Relaxed point defects in BaPd3Cu2 (P6/mmm)

Each is one defect in a periodic cell, named by the atoms that it adds and removes. Nearby atoms may have rearranged, and its site needn't be the most stable one. Unless it was free, the lattice is the bulk crystal's, which may come from another functional.

One Pd vacancy (Ba9Cu18Pd26), relaxed in r2SCAN:
53
Lattice="0 9.6489 0 8.3562 -4.8245 0 0 0 -12.1443" pbc="T T T"
Ba 0.02 0 -12.124
Ba 5.551 0 -12.124
Cu 2.785 1.643 -12.11
Cu 2.785 8.006 -12.11
Pd 6.964 -2.412 -10.12
Pd 8.342 0 -10.12
Pd 1.406 2.438 -10.12
Pd 4.165 2.438 -10.12
Pd 6.964 2.412 -10.12
Pd 5.585 4.824 -10.12
Pd 1.406 7.211 -10.12
Pd 4.165 7.211 -10.12
Cu 5.577 -3.216 -8.094
Cu 8.35 -1.609 -8.094
Ba 0.02 0 -8.116
Ba 5.551 0 -8.116
Cu 2.785 1.643 -8.131
Cu 8.35 1.609 -8.094
Cu 5.577 3.216 -8.094
Ba 2.785 4.824 -8.081
Cu 2.785 8.006 -8.131
Pd 4.178 -2.4 -6.079
Pd 6.964 -2.412 -6.069
Pd 2.785 0 -6.123
Pd 1.393 2.4 -6.079
Pd 4.178 2.4 -6.079
Pd 6.964 2.412 -6.069
Pd 0.002 4.824 -6.07
Pd 5.569 4.824 -6.07
Pd 1.393 7.249 -6.079
Cu 2.785 -1.576 -4.048
Ba 5.587 0 -4.048
Cu 2.785 1.576 -4.048
Cu 0.02 3.207 -4.048
Cu 5.551 3.207 -4.048
Ba 2.785 4.824 -4.048
Ba 8.34 4.824 -4.048
Cu 0.02 6.442 -4.048
Cu 5.551 6.442 -4.048
Pd 4.178 -2.4 -2.018
Pd 6.964 -2.412 -2.027
Pd 2.785 0 -1.973
Pd 1.393 2.4 -2.018
Pd 4.178 2.4 -2.018
Pd 6.964 2.412 -2.027
Pd 0.002 4.824 -2.026
Pd 5.569 4.824 -2.026
Pd 1.393 7.249 -2.018
Cu 5.577 -3.216 -0.002
Cu 8.35 -1.609 -0.002
Cu 8.35 1.609 -0.002
Cu 5.577 3.216 -0.002
Ba 2.785 4.824 -0.015
